Relaxed structures: amorphous SiO2/HfO2 with an oxide layer of 75% V and 25% Al

Each slab has the added oxide between SiO2 below and HfO2 above. Learned potentials melted, quenched and relaxed it. DFT then relaxed only its middle, for up to 12 steps.

A slab (Al2Hf24O114Si24V6), relaxed in r2SCAN:
170
Lattice="10.5 0 0 0 10.5 0 0 0 30" pbc="T T F"
O 9.397 2.346 5.411
O 0.727 4.237 5.445
O 8.346 4.826 5.418
Si 9.644 3.925 5.813
O 1.41 1.772 5.881
O 10.32 10.194 5.902
O 6.551 6.678 6.025
O 3.377 3.662 6.089
Si 10.37 1.303 6.197
Si 1.814 3.294 6.292
O 2.364 9.515 6.406
Si 7.235 5.285 6.535
O 4.699 8.564 6.63
O 6.019 4.172 6.68
O 4.219 6.012 6.95
Si 0.819 9.331 6.857
Si 5.361 7.169 7.017
Si 4.443 4.417 7.073
O 0.429 7.787 7.186
O 9.6 4.135 7.4
Si 3.451 9.07 7.534
O 9.992 1.498 7.779
O 1.483 3.366 7.889
O 7.773 5.666 8.044
O 2.749 7.837 8.372
O 0.869 9.965 8.357
Si 0.24 4.218 8.519
Si 1.226 7.245 8.534
O 5.928 7.349 8.545
O 4.053 10.207 8.537
O 4.112 3.984 8.597
O 0.948 5.666 8.63
Si 10.428 0.563 9.032
Si 7.137 6.537 9.265
O 9.111 10.347 9.593
O 6.484 0.074 9.69
O 9.838 3.735 9.799
Si 4.911 10.245 9.934
O 8.198 7.538 9.997
O 0.691 7.759 9.952
Si 3.495 4.184 10.067
O 0.811 1.256 10.177
O 1.986 3.601 10.361
O 6.562 5.571 10.443
Si 7.869 0.253 10.533
O 3.471 5.688 10.665
O 4.578 8.898 10.786
O 4.451 0.858 10.992
O 8.194 1.808 10.986
O 4.474 3.34 11.011
Si 1.302 2.386 11.228
Si 9.15 3.151 11.17
Si 0.911 7.802 11.538
Si 8.395 8.047 11.557
O 7.823 9.581 11.682
O 2.05 8.938 11.841
Si 4.062 2.079 11.932
O 8.311 4.306 11.905
Si 7.121 5.408 11.97
O 10.474 2.802 12.056
O 9.93 8.109 12.089
Si 3.648 8.781 12.115
O 2.472 1.905 12.222
Si 3.07 6.001 12.224
O 1.492 6.418 12.193
O 7.641 6.89 12.434
O 3.917 7.297 12.705
O 6.021 4.886 13.016
O 3.421 4.765 13.214
O 4.074 9.888 13.246
O 4.819 2.471 13.315
Si 4.823 4.069 13.724
O 6.587 9.43 14.447
O 0.656 0.489 14.732
V 4.932 9.794 14.775
O 9.237 9.207 15.078
O 7.663 1.143 15.16
O 7.712 4.548 15.341
O 4.946 4.086 15.354
O 9.758 2.929 15.567
O 4.788 0.671 15.722
O 4.287 8.525 15.698
V 7.875 10.026 15.661
O 3.039 5.887 15.911
V 0.266 10.074 15.948
O 6.889 7.042 16.05
O 1.569 9.001 16.201
Hf 7.953 2.762 16.298
O 2.404 3.345 16.328
V 8.044 5.832 16.377
O 9.747 6.271 16.372
V 3.631 4.546 16.519
Hf 0.553 2.965 16.962
O 6.583 9.63 16.965
O 9.072 0.025 17.065
Al 3.095 8.46 17.085
O 0.864 0.903 17.307
Al 6.09 7.952 17.328
Hf 5.267 0.65 17.827
V 0.429 6.59 17.791
O 6.597 2.183 17.884
O 7.691 5.122 17.89
O 2.133 7.092 17.932
O 9.014 2.583 18.014
O 0.523 4.695 17.969
O 4.511 7.631 18.044
O 3.424 10.023 17.972
O 10.228 8.109 18.075
O 4.009 4.857 18.254
O 3.909 2.079 18.407
O 7.231 7.619 18.645
Hf 9.736 0.799 18.907
Hf 2.274 0.913 18.915
O 0.744 2.469 19.112
O 5.896 10.185 19.441
O 0.243 6.307 19.547
Hf 3.617 6.584 19.584
O 0.888 10.168 19.659
Hf 7.4 2.912 19.78
Hf 7.404 5.941 19.863
O 8.928 9.707 19.864
Hf 4.09 3.333 20.022
O 6.001 4.506 19.96
Hf 0.468 4.287 20.076
Hf 0.141 8.331 20.126
O 8.839 4.488 20.171
O 2.486 4.802 20.238
Hf 7.141 8.94 20.183
O 8.878 1.761 20.505
O 2.153 7.558 20.529
O 2.616 1.933 20.593
O 5.67 2.105 20.556
O 5.652 7.122 20.553
O 8.822 7.31 20.653
O 0.354 3.294 22.197
O 3.86 3.29 22.195
O 7.36 3.292 22.196
O 0.352 8.546 22.209
O 3.859 8.542 22.207
O 7.36 8.544 22.208
O 0.361 0.766 22.395
O 3.861 0.763 22.392
O 7.362 0.764 22.395
O 0.362 6.019 22.403
O 3.862 6.017 22.399
O 7.363 6.017 22.4
Hf 2.111 1.879 22.678
Hf 5.613 1.878 22.678
Hf 9.111 1.882 22.681
Hf 2.111 7.132 22.692
Hf 5.613 7.13 22.692
Hf 9.111 7.135 22.695
Hf 0.362 4.543 23.784
Hf 3.862 4.541 23.781
Hf 7.363 4.541 23.783
Hf 0.36 9.799 23.791
Hf 3.861 9.797 23.787
Hf 7.362 9.796 23.79
O 2.111 3.249 24.149
O 2.112 0.444 24.209
O 5.61 0.444 24.21
O 9.112 0.446 24.212
O 5.611 3.248 24.15
O 9.11 3.249 24.156
O 2.115 5.689 24.215
O 5.612 5.688 24.214
O 9.113 5.69 24.216
O 2.109 8.502 24.162
O 5.61 8.502 24.164
O 9.109 8.503 24.17

A slab (Al2Hf24O114Si24V6), relaxed in r2SCAN:
170
Lattice="10.5 0 0 0 10.5 0 0 0 30" pbc="T T F"
O 9.19 0.723 5.44
O 6.332 1.3 5.419
O 3.861 0.31 5.583
O 1.359 10.039 5.666
O 3.289 8.157 5.846
O 3.444 5.372 5.999
Si 7.74 1.018 6.194
Si 2.856 9.693 6.229
Si 10.483 0.13 6.311
Si 4.929 1.329 6.273
O 4.402 2.863 6.353
Si 3.821 6.833 6.625
O 5.456 6.79 6.643
Si 3.469 4.04 6.949
O 7.414 4.981 6.912
O 1.947 3.514 6.998
O 8.003 7.577 7.008
O 7.447 10.14 6.976
O 9.841 3.925 7.146
O 0.426 1.409 7.181
O 7.867 2.301 7.18
O 9.927 9.384 7.184
Si 6.879 6.454 7.337
Si 0.567 2.962 7.573
Si 8.284 3.799 7.608
Si 8.409 9.022 7.614
O 5.157 0.792 7.807
O 3.045 9.826 7.859
O 3.082 6.84 8.104
O 3.98 4.497 8.454
O 5.314 8.679 8.627
Si 4.472 10.071 8.632
O 6.716 6.516 8.956
O 0.556 2.949 9.191
O 8.104 3.951 9.2
O 8.279 9.181 9.206
Si 3.426 5.817 9.302
Si 5.722 7.544 9.731
O 4.426 0.033 10.168
O 4.502 6.614 10.234
O 2.133 5.561 10.258
O 2.498 1.644 10.582
Si 1.03 2.316 10.601
Si 7.779 3.625 10.729
Si 8.053 8.732 10.736
O 6.497 8.295 10.932
O 10.471 1.165 11.007
O 8.061 2.094 11.139
O 6.238 3.874 11.129
O 8.896 7.386 11.094
Si 3.7 0.86 11.346
O 8.787 4.655 11.479
O 3.72 4.222 11.649
O 8.483 9.992 11.626
O 1.113 3.565 11.66
Si 2.216 4.743 11.67
Si 9.051 0.993 11.762
O 4.692 1.909 12.105
Si 8.746 6.133 12.095
Si 5.052 3.503 12.18
O 3.151 10.184 12.349
O 7.361 6.184 12.932
O 2.067 5.634 13.046
O 10.062 6.224 13.055
O 9.273 1.263 13.338
O 1.434 1.095 13.483
O 1.446 8.163 13.453
O 5.415 4.2 13.614
V 2.06 9.866 13.691
V 0.931 6.542 14.003
O 5.589 10.319 14.024
Si 0.031 1.048 14.312
V 6.701 5.303 14.297
O 8.843 7.965 14.522
O 7.864 4.226 14.808
O 0.292 10.019 14.826
O 2.948 9.781 15.038
O 0.576 5.376 15.327
O 6.62 6.519 15.436
V 5.822 0.129 15.557
O 10.37 2.01 15.556
O 7.148 1.317 15.717
O 0.898 7.584 15.941
V 8.08 7.878 15.911
O 7.011 9.142 15.888
O 4.444 1.158 16.027
Al 0.432 9.224 16.389
Hf 7.335 3.063 16.471
Si 0.158 6.287 16.666
O 5.74 4.048 16.819
O 9.073 6.501 16.843
Al 3.459 10.445 16.82
O 4.91 9.424 16.937
O 9.293 9.135 16.981
Si 0.088 2.561 17.059
O 1.488 3.318 17.182
O 9.271 3.583 17.176
O 1.788 9.911 17.312
O 0.748 5.948 18.145
O 10.38 1.367 18.163
O 7.131 0.163 18.628
O 7.213 2.841 18.61
O 3.728 5.534 18.586
O 3.602 0.247 18.66
O 3.764 2.982 18.728
O 7.161 8.174 18.692
Hf 5.384 4.299 18.813
O 7.175 5.409 18.752
Hf 2.106 4.244 18.862
O 3.475 8.347 18.878
O 0.413 8.688 18.942
Hf 5.458 9.464 18.91
Hf 8.773 9.477 18.919
Hf 8.786 4.234 19.106
V 2.069 9.444 19.181
O 0.193 3.669 19.404
O 1.751 0.318 20.211
Hf 7.154 1.52 20.201
Hf 3.758 1.648 20.198
Hf 0.143 1.803 20.187
Hf 3.71 6.787 20.233
Hf 7.177 6.83 20.205
Hf 0.309 6.95 20.18
O 9.036 0.481 20.295
O 9.122 5.821 20.296
O 5.416 0.4 20.425
O 1.917 5.721 20.431
O 5.42 5.69 20.453
O 2.067 2.849 20.641
O 5.489 2.941 20.609
O 5.431 8.192 20.614
O 8.934 8.255 20.614
O 8.761 2.946 20.693
O 1.98 8.259 20.724
O 0.201 1.806 22.329
O 3.697 1.807 22.33
O 7.199 1.806 22.33
O 0.201 7.057 22.333
O 3.698 7.056 22.334
O 7.196 7.058 22.334
O 0.198 4.328 22.521
O 3.699 4.329 22.526
O 7.199 4.329 22.524
O 0.198 9.578 22.524
O 3.701 9.581 22.523
O 7.197 9.578 22.527
Hf 1.948 3.21 22.814
Hf 5.448 3.211 22.814
Hf 8.948 3.21 22.814
Hf 1.949 8.461 22.817
Hf 5.447 8.459 22.82
Hf 8.948 8.46 22.818
Hf 0.199 0.545 23.91
Hf 3.7 0.545 23.912
Hf 7.199 0.544 23.913
Hf 0.199 5.794 23.912
Hf 3.698 5.794 23.915
Hf 7.198 5.794 23.913
O 1.947 1.834 24.287
O 5.449 1.829 24.282
O 8.948 1.83 24.283
O 1.946 4.643 24.341
O 5.449 4.639 24.343
O 8.949 4.641 24.341
O 1.948 7.085 24.29
O 5.445 7.08 24.289
O 8.949 7.081 24.287
O 1.95 9.895 24.34
O 5.448 9.888 24.348
O 8.949 9.891 24.345

A slab (Al2Hf24O114Si24V6), relaxed in r2SCAN:
170
Lattice="10.5 0 0 0 10.5 0 0 0 30" pbc="T T F"
O 3.067 4.83 5.406
O 5.625 4.54 5.526
O 4.667 7.1 5.474
O 2.52 8.545 5.601
O 5.421 1.825 5.787
O 1.335 2.779 5.816
Si 4.436 5.567 5.92
O 0.04 7.7 5.936
O 4.965 9.688 5.919
O 0.708 10.421 5.859
O 9.241 5.176 6.046
Si 4.02 8.399 6.21
O 3.071 0.876 6.307
O 7.597 3.036 6.285
Si 1.106 8.886 6.319
Si 1.522 1.25 6.421
Si 5.995 3.208 6.391
Si 2.011 4.146 6.448
Si 4.64 0.647 6.553
Si 10.241 6.297 6.714
O 1.077 5.396 6.902
Si 8.636 4.002 7.016
O 4.352 5.691 7.541
O 9.753 3.099 7.757
O 2.792 3.655 7.801
O 3.855 8.33 7.84
O 5.402 3.393 7.915
O 1.316 8.785 7.945
O 1.115 1.322 7.966
O 5.012 0.699 8.137
O 9.558 6.74 8.133
O 7.817 4.798 8.172
Si 4.153 4.334 8.4
Si 10.461 2.067 8.775
Si 2.661 8.774 8.863
Si 8.626 5.834 9.102
O 9.146 1.081 9.304
Si 4.991 0.259 9.64
O 3.536 9.943 9.703
O 7.548 6.811 9.834
O 6.609 10.269 9.764
O 4.213 4.545 9.956
O 2.433 7.771 10.141
Si 8.213 0.049 10.184
O 0.546 2.632 10.158
O 9.546 5.059 10.156
O 9.16 9.176 10.318
O 4.966 7.553 10.417
O 4.705 1.545 10.578
Si 6.423 7.123 10.934
Si 3.568 7.56 11.322
O 0.027 7.144 11.416
Si 4.568 4.92 11.484
O 6.112 5.608 11.615
Si 10.148 5.585 11.568
Si 10.001 8.663 11.626
Si 0.956 2.898 11.698
O 7.961 0.312 11.786
O 2.417 2.256 11.907
O 7.465 3.219 11.919
O 0.823 4.522 11.942
O 3.482 6.019 11.903
Si 4.032 2.057 11.956
O 6.855 8.243 11.99
O 0.681 9.605 12.167
O 4.559 3.555 12.301
O 8.919 5.59 12.631
O 3.695 8.452 12.642
Si 7.609 9.499 12.706
O 10.433 2.24 12.821
V 7.51 4.513 12.833
O 4.534 1.002 13.042
O 9.053 8.784 13.021
O 6.713 10.043 13.898
O 6.3 4.655 13.999
V 0.732 9.369 14.036
O 1.439 7.84 14.215
Si 5.532 0.619 14.259
O 2.033 10.3 14.28
O 8.457 3.659 14.432
V 9.835 2.587 14.459
Hf 3.37 8.38 14.676
O 6.132 1.934 14.887
O 4.569 10.176 15.203
Al 6.699 3.524 15.33
O 9.155 1.29 15.39
O 0.557 3.205 15.377
O 3.964 6.705 15.421
O 10.37 9.545 15.601
O 5.732 4.422 16.498
O 2.661 8.956 16.608
O 7.56 2.917 16.921
O 3.554 3.273 16.872
Hf 3.912 5.362 16.926
Hf 3.952 0.125 17.121
O 2.104 0.952 17.115
V 8.654 1.63 17.155
Hf 0.94 9.616 17.281
Hf 1.661 3.056 17.358
O 5.218 8.776 17.45
O 1.953 5.133 17.459
O 5.416 1.243 17.631
O 10.04 2.339 17.658
Hf 5.656 3.112 18.127
O 0.484 8.001 18.375
O 8.139 0.64 18.451
O 3.433 7.056 18.525
O 4.681 4.845 18.749
V 4.557 8.372 18.893
O 10.354 4.955 18.975
O 7.711 5.45 18.992
O 0.531 0.003 19.138
Hf 1.54 6.342 19.213
O 3.842 9.996 19.218
O 1.611 2.783 19.292
O 7.082 2.982 19.578
V 8.951 4.4 19.69
O 4.35 2.481 19.893
O 5.83 7.915 19.899
O 8.83 7.961 20.341
Hf 7.678 1.304 20.433
O 9.376 2.722 20.384
Hf 0.019 8.887 20.385
Al 4.114 0.831 20.531
Hf 0.655 1.564 20.457
Hf 7.351 6.687 20.536
Hf 4.141 4.348 20.598
O 1.503 7.679 20.649
O 2.406 5.225 20.757
O 9.403 0.242 21.044
O 5.852 0.524 20.96
O 2.392 0.698 21.08
O 5.776 5.419 21.109
O 8.996 5.361 21.079
O 0.538 3.982 22.678
O 4.036 3.98 22.679
O 7.535 3.981 22.677
O 0.537 9.232 22.676
O 4.036 9.231 22.677
O 7.537 9.232 22.674
O 0.539 1.259 22.87
O 4.038 1.258 22.871
O 7.537 1.258 22.87
O 0.538 6.509 22.871
O 4.037 6.507 22.874
O 7.538 6.508 22.87
Hf 2.287 0.145 23.161
Hf 5.787 0.145 23.16
Hf 9.288 0.146 23.159
Hf 2.287 5.394 23.163
Hf 5.787 5.394 23.162
Hf 9.288 5.395 23.161
Hf 0.538 2.73 24.26
Hf 4.038 2.73 24.262
Hf 7.538 2.73 24.261
Hf 0.538 7.982 24.261
Hf 4.039 7.981 24.261
Hf 7.538 7.981 24.258
O 2.285 4.025 24.637
O 5.787 4.026 24.636
O 9.287 4.024 24.634
O 2.285 9.276 24.634
O 5.788 9.276 24.634
O 9.286 9.275 24.631
O 2.288 1.583 24.685
O 5.788 1.585 24.685
O 9.287 1.583 24.684
O 2.288 6.834 24.686
O 5.789 6.836 24.684
O 9.288 6.834 24.686

A slab (Al2Hf24O114Si24V6), relaxed in r2SCAN:
170
Lattice="10.5 0 0 0 10.5 0 0 0 30" pbc="T T F"
O 4.816 9.271 5.4
O 5.303 1.534 5.527
O 2.946 6.941 5.623
O 7.318 10.379 5.611
O 1.127 8.597 5.714
O 5.71 4.229 5.827
Si 5.718 0.02 5.974
O 1.994 0.681 6.044
O 5.503 6.865 6.108
Si 4.252 7.87 6.116
O 0.053 6.23 6.191
O 7.854 5.862 6.326
Si 1.434 7.113 6.309
O 9.991 10.393 6.317
Si 5.011 2.874 6.409
O 3.381 3.003 6.374
O 0.699 2.908 6.484
Si 1.025 9.971 6.543
Si 8.499 0.38 6.623
O 8.59 2.023 6.601
Si 6.28 5.552 6.615
Si 2.096 2.129 6.8
Si 9.253 5.872 7.158
Si 9.8 2.844 7.331
O 5.594 0.103 7.597
O 3.852 8.416 7.583
O 9.397 4.352 7.697
O 1.685 7.072 7.929
O 5.571 2.79 7.953
O 1.512 9.627 8.073
O 8.112 10.235 8.067
O 6.005 5.307 8.216
O 2.183 1.842 8.404
O 9.069 6.907 8.422
Si 2.499 8.381 8.464
O 10.091 1.973 8.667
Si 6.66 10.375 8.779
Si 5.738 3.947 9.092
Si 1.006 2.157 9.492
O 6.453 8.892 9.484
O 7.176 3.559 9.773
O 6.369 0.873 10.021
O 0.997 3.684 10.029
Si 9.5 7.146 9.957
O 2.619 8.221 10.064
O 4.644 4.253 10.212
O 0.004 8.375 10.314
O 10.357 5.888 10.417
O 8.148 7.33 10.819
O 3.586 0.239 10.864
O 1.142 1.331 10.865
Si 6.936 8.389 10.942
Si 0.117 4.481 11.116
Si 1.399 8.249 11.148
Si 7.713 3.312 11.277
O 9.143 3.969 11.504
Si 6.804 0.684 11.593
V 2.388 0.512 11.844
O 7.959 1.79 11.758
Si 4.914 4.19 11.814
O 5.762 7.695 11.797
O 7.412 9.704 11.781
O 1.548 9.533 12.125
O 6.477 3.893 12.162
O 1.482 7.069 12.218
O 4.001 2.981 12.317
O 0.91 4.605 12.525
O 4.529 5.547 12.571
O 5.66 0.947 12.704
Si 5.456 6.787 13.086
Si 1.037 6.003 13.343
O 3.086 0.963 13.439
Si 4.468 1.832 13.374
O 6.897 6.096 13.597
O 9.974 6.37 13.867
O 4.62 7.488 14.246
O 7.889 8.209 14.405
V 8.382 5.912 14.48
O 2.085 5.979 14.527
O 4.906 2.548 14.733
O 8.567 4.25 14.713
O 9.114 10.493 15.14
Al 3.553 6.536 15.26
V 7.832 9.425 15.447
O 6.199 10.212 15.792
O 4.783 5.529 16.127
O 8.167 6.225 16.178
O 1.349 0.819 16.504
Hf 4.877 3.539 16.457
O 2.702 3.796 16.492
Hf 8.618 3.861 16.765
O 3.057 7.147 16.838
Hf 9.903 0.233 16.996
O 9.156 1.999 17.05
O 6.739 3.474 17.035
O 0.204 4.095 16.994
O 8.347 8.928 17.042
O 3.633 9.722 17.029
O 4.125 1.705 17.247
V 5.375 9.637 17.201
O 5.782 7.993 17.366
V 2.65 1.017 17.574
V 1.651 3.923 17.762
Al 4.572 6.211 17.894
O 0.469 8.998 17.903
Hf 7.711 6.981 18.052
Hf 2.44 8.405 18.211
O 4.461 4.383 18.42
O 8.703 5.192 18.396
O 5.794 10.417 18.646
O 1.924 2.308 18.727
O 1.821 5.277 18.787
O 6.171 6.034 18.847
O 9.332 0.216 18.99
O 2.5 10.448 19.008
O 3.695 7.175 19.233
O 8.915 7.483 19.614
Hf 10.229 9.011 19.778
O 6.961 2.425 20.12
O 9.672 3.214 20.105
Hf 5.59 4.223 20.072
O 1.428 7.987 20.068
Hf 9.225 5.139 20.329
O 4.269 2.385 20.394
Hf 5.753 0.867 20.51
Hf 8.928 1.479 20.528
Hf 2.378 6.204 20.544
Hf 2.561 1.273 20.598
O 0.442 0.158 20.98
O 7.393 4.947 21.019
O 4.025 5.098 21.041
O 7.513 0.017 21.056
O 0.593 5.348 21.08
O 3.953 10.443 21.062
O 2.255 1.228 22.67
O 5.751 1.225 22.672
O 9.255 1.224 22.677
O 2.257 6.478 22.678
O 5.752 6.475 22.681
O 9.252 6.474 22.681
O 9.255 3.947 22.872
O 2.249 3.951 22.873
O 5.751 3.95 22.872
O 2.251 9.203 22.876
O 5.753 9.197 22.871
O 9.252 9.198 22.867
Hf 0.502 5.063 23.165
Hf 4.001 5.065 23.166
Hf 7.504 5.064 23.163
Hf 0.501 10.315 23.157
Hf 4.004 10.312 23.159
Hf 7.502 10.313 23.158
Hf 2.252 2.475 24.258
Hf 5.75 2.477 24.256
Hf 9.253 2.478 24.259
Hf 2.252 7.728 24.262
Hf 5.753 7.726 24.263
Hf 9.253 7.73 24.26
O 0.51 1.182 24.631
O 4.004 1.182 24.63
O 7.495 1.185 24.628
O 0.508 6.435 24.634
O 4.003 6.432 24.64
O 7.504 6.434 24.636
O 0.5 3.622 24.691
O 3.998 3.622 24.686
O 7.504 3.624 24.683
O 0.498 8.875 24.685
O 4.004 8.872 24.684
O 7.503 8.876 24.684

A slab (Al2Hf24O114Si24V6), relaxed in r2SCAN:
170
Lattice="10.5 0 0 0 10.5 0 0 0 30" pbc="T T F"
O 3.835 1.949 5.43
O 5.42 7.312 5.429
O 4.566 9.791 5.512
O 7.179 9.641 5.591
O 4.214 4.76 5.677
O 2.009 0.063 5.864
O 0.617 8.298 5.921
O 9.753 10.49 5.922
O 2.869 7.014 5.968
Si 5.799 8.831 5.995
Si 3.579 0.453 6.073
O 0.619 5.64 6.056
Si 4.319 6.324 6.173
O 7.817 1.751 6.28
Si 3.627 3.347 6.276
Si 8.202 0.136 6.402
Si 0.658 9.84 6.418
O 2.006 3.444 6.454
Si 1.352 7.005 6.517
O 9.778 3.491 6.564
Si 0.667 4.243 6.886
Si 8.435 2.931 7.264
O 5.976 8.555 7.588
O 3.978 0.544 7.651
O 4.425 3.103 7.672
O 7.401 4.099 7.787
O 4.625 6.351 7.775
O 0.725 9.852 8.027
O 8.092 10.269 7.997
O 1.272 7.04 8.15
Si 4.677 1.736 8.51
O 0.771 4.534 8.485
O 8.822 2.155 8.631
Si 5.634 7.336 8.601
O 6.238 1.427 8.834
Si 7.788 0.97 9.045
O 6.863 6.361 9.051
Si 7.033 4.75 9.268
Si 1.121 5.9 9.288
Si 1.179 9.697 9.554
O 1.82 0.633 9.893
O 3.931 2.081 9.886
O 4.943 7.89 9.943
O 2.36 8.614 9.879
O 5.7 4.199 10.075
O 2.505 5.711 10.117
O 8.239 4.403 10.305
O 10.477 6.29 10.367
O 8.145 0.723 10.589
O 10.446 9.398 10.558
Si 3.143 0.982 10.717
Si 3.755 8.641 10.706
O 4.137 10.215 10.87
O 0.075 1.76 11.625
O 1.665 3.781 11.64
Si 5.369 4.109 11.69
Si 2.49 5.168 11.651
Si 9.037 1.275 11.84
Si 8.204 4.213 11.932
Si 10.414 6.308 12.003
O 4.035 4.961 12.086
O 2.689 1.536 12.162
O 5.168 2.572 12.248
O 3.558 8.053 12.217
Si 10.288 9.269 12.184
Si 1.32 2.417 12.414
O 8.331 2.641 12.376
O 6.716 4.685 12.416
O 9.406 5.135 12.514
O 1.469 6.128 12.509
O 9.855 7.745 12.511
O 9.222 10.388 12.705
O 1.258 9.559 12.852
V 2.832 9.077 13.501
V 4.596 1.628 13.655
O 3.858 10.425 13.662
O 1.15 2.502 13.996
O 6.046 1.201 14.404
O 3.714 2.657 14.582
O 2.659 8.348 14.931
O 1.695 4.76 15.326
V 1.802 3.223 15.555
O 8.526 1.368 15.741
Al 6.8 1.053 16.037
O 4.079 0.613 16.209
O 0.416 2.721 16.527
O 4.776 8.373 16.498
O 5.889 2.375 16.831
V 9.347 2.097 17.03
V 3.134 8.466 17.022
V 4.271 1.894 17.133
O 2.907 3.102 17.077
O 6.959 10.176 17.098
O 2.327 7.033 17.293
Al 6.334 8.525 17.253
O 2.198 9.865 17.301
O 8.35 3.347 17.424
O 7.308 7.133 17.369
O 9.277 1.121 18.466
O 4.002 1.375 18.792
O 3.61 8.529 18.9
O 1.07 5.048 19.125
O 3.565 5.127 19.127
O 6.208 8.75 19.064
O 1.369 1.607 19.181
O 6.284 5.089 19.16
O 8.822 5.19 19.153
O 8.778 8.623 19.154
O 6.689 1.662 19.297
Hf 2.362 3.467 19.349
Hf 7.657 6.831 19.279
O 1.12 8.572 19.349
Hf 7.662 10.315 19.331
Hf 7.566 3.562 19.371
Hf 2.323 6.78 19.419
Hf 2.334 10.257 19.376
Hf 5.14 1.569 20.647
Hf 10.394 1.579 20.641
O 9.137 3.188 20.614
Hf 4.947 5.12 20.64
Hf 10.213 5.124 20.648
O 3.869 3.212 20.694
Hf 4.966 8.585 20.656
Hf 10.145 8.608 20.678
O 9.103 0.002 20.794
O 3.855 10.35 20.77
O 3.806 6.909 20.866
O 9.124 6.868 20.923
O 6.348 6.904 21.027
O 1.158 3.367 21.086
O 6.359 3.401 21.122
O 1.125 6.738 21.108
O 6.407 10.304 21.076
O 1.14 10.386 21.107
O 5.234 1.609 22.764
O 10.488 1.594 22.765
O 5.237 5.099 22.764
O 10.492 5.097 22.766
O 5.235 8.597 22.757
O 10.485 8.602 22.759
O 2.512 1.603 22.963
O 7.762 1.603 22.958
O 2.515 5.101 22.959
O 7.767 5.097 22.953
O 2.512 8.602 22.952
O 7.759 8.599 22.963
Hf 6.646 3.352 23.248
Hf 6.648 6.846 23.245
Hf 1.399 6.852 23.243
Hf 1.397 10.351 23.245
Hf 6.65 10.351 23.245
Hf 1.399 3.352 23.251
Hf 3.983 1.603 24.349
Hf 9.233 1.598 24.347
Hf 3.984 5.102 24.349
Hf 9.232 5.097 24.346
Hf 3.983 8.601 24.34
Hf 9.235 8.598 24.345
O 0.026 3.347 24.721
O 5.277 3.354 24.723
O 0.027 6.853 24.713
O 5.277 6.852 24.716
O 0.026 10.346 24.719
O 5.276 10.353 24.712
O 2.835 3.355 24.78
O 8.085 3.352 24.775
O 8.086 6.844 24.773
O 2.836 6.855 24.77
O 2.836 10.35 24.771
O 8.086 10.352 24.773
